Relaxed structures from a DFT study of the aqueous cleavage of the In-Sb bond of InCl2(H2O)-SbH2 (a cluster model of InSb) by HF; 3 further explicit waters

They can include metastable forms and fragments. Learned potentials proposed many of the starting structures.

The reactants' complex (2 Cl, 1 F, 11 H, 1 In, 4 O and 1 Sb atoms, singlet), relaxed in B3LYP-D4 in a continuum of water:
20
pbc="F F F"
O -1.406 -0.165 -0.328
In -0.341 0.567 -2.155
Cl -1.695 -0.76 -3.713
Cl 1.705 -0.855 -1.981
Sb -0.064 3.338 -2.15
F 0.969 -2.483 2.075
O -1.061 -2.744 0.242
O -0.124 1.442 1.462
O 1.86 -0.421 1.212
H -1.054 0.35 0.44
H -1.27 -1.137 -0.119
H 0.93 3.217 -0.749
H -1.475 3.449 -1.172
H 1.359 -1.597 1.718
H -0.335 -2.76 0.903
H -0.703 -3.205 -0.533
H 0.044 2.24 0.929
H -0.433 1.759 2.325
H 1.186 0.29 1.357
H 1.907 -0.527 0.238

The products' complex (2 Cl, 1 F, 11 H, 1 In, 4 O and 1 Sb atoms, singlet), relaxed in B3LYP-D4 in a continuum of water:
20
pbc="F F F"
O -1.402 2.221 -0.511
In 0.419 1.632 0.744
Cl 1.578 3.647 -0.072
Cl 2.259 0.528 1.961
Sb 2.107 -2.748 -0.076
F -0.569 2.456 2.362
O -2.56 -0.196 -0.999
O -0.797 -0.272 1.06
O 0.908 0.582 -1.257
H 1.206 -0.344 -1.143
H -1.954 1.436 -0.756
H 3.532 -2.888 0.868
H 2.1 -4.428 -0.437
H -1.993 2.83 -0.039
H -3.501 -0.384 -0.851
H -2.342 -0.604 -1.852
H -0.262 -1.081 1.13
H -1.447 -0.427 0.329
H 1.619 1.02 -1.756
H 1.099 -2.979 1.296

An intermediate (2 Cl, 1 F, 11 H, 1 In, 4 O and 1 Sb atoms, singlet), relaxed in B3LYP-D4 in a continuum of water:
20
pbc="F F F"
O 0.222 0.039 2.279
In -1.081 1.795 -1.199
Cl -0.805 -0.538 -2.043
Cl 1.292 2.527 -1.007
Sb -3.005 3.516 -2.245
F -1.373 1.285 0.844
O -0.089 -2.49 1.91
O 2.382 0.168 0.919
O 1.433 -2.1 -0.346
H 2.194 0.89 0.285
H 0.006 -0.959 2.193
H -2.229 3.413 -3.777
H -3.993 2.161 -2.625
H 1.128 0.145 1.792
H -0.459 0.549 1.704
H -0.988 -2.771 1.676
H 2.226 -0.659 0.404
H 0.428 -2.53 1.07
H 0.801 -1.678 -0.965
H 1.91 -2.763 -0.87

An intermediate (2 Cl, 1 F, 11 H, 1 In, 4 O and 1 Sb atoms, singlet), relaxed in B3LYP-D4 in a continuum of water:
20
pbc="F F F"
O -0.348 0.06 -1.509
In -1.337 -0.174 0.574
Cl -2.022 -0.537 2.933
Cl -3.526 0.236 -0.522
Sb -1.264 -3.07 -0.034
F -0.918 1.864 0.848
O 2.125 0.789 -0.756
O 0.863 -0.536 1.211
O 1.287 3.133 0.224
H 0.42 2.708 0.459
H 0.601 0.338 -1.417
H -0.569 -3.588 -1.488
H -2.721 -3.926 -0.114
H -0.778 0.753 -2.038
H 1.984 1.734 -0.476
H 3.006 0.726 -1.155
H 1.486 -0.101 0.57
H 1.064 -0.151 2.08
H 1.068 3.823 -0.421
H -0.424 -4.08 1.033
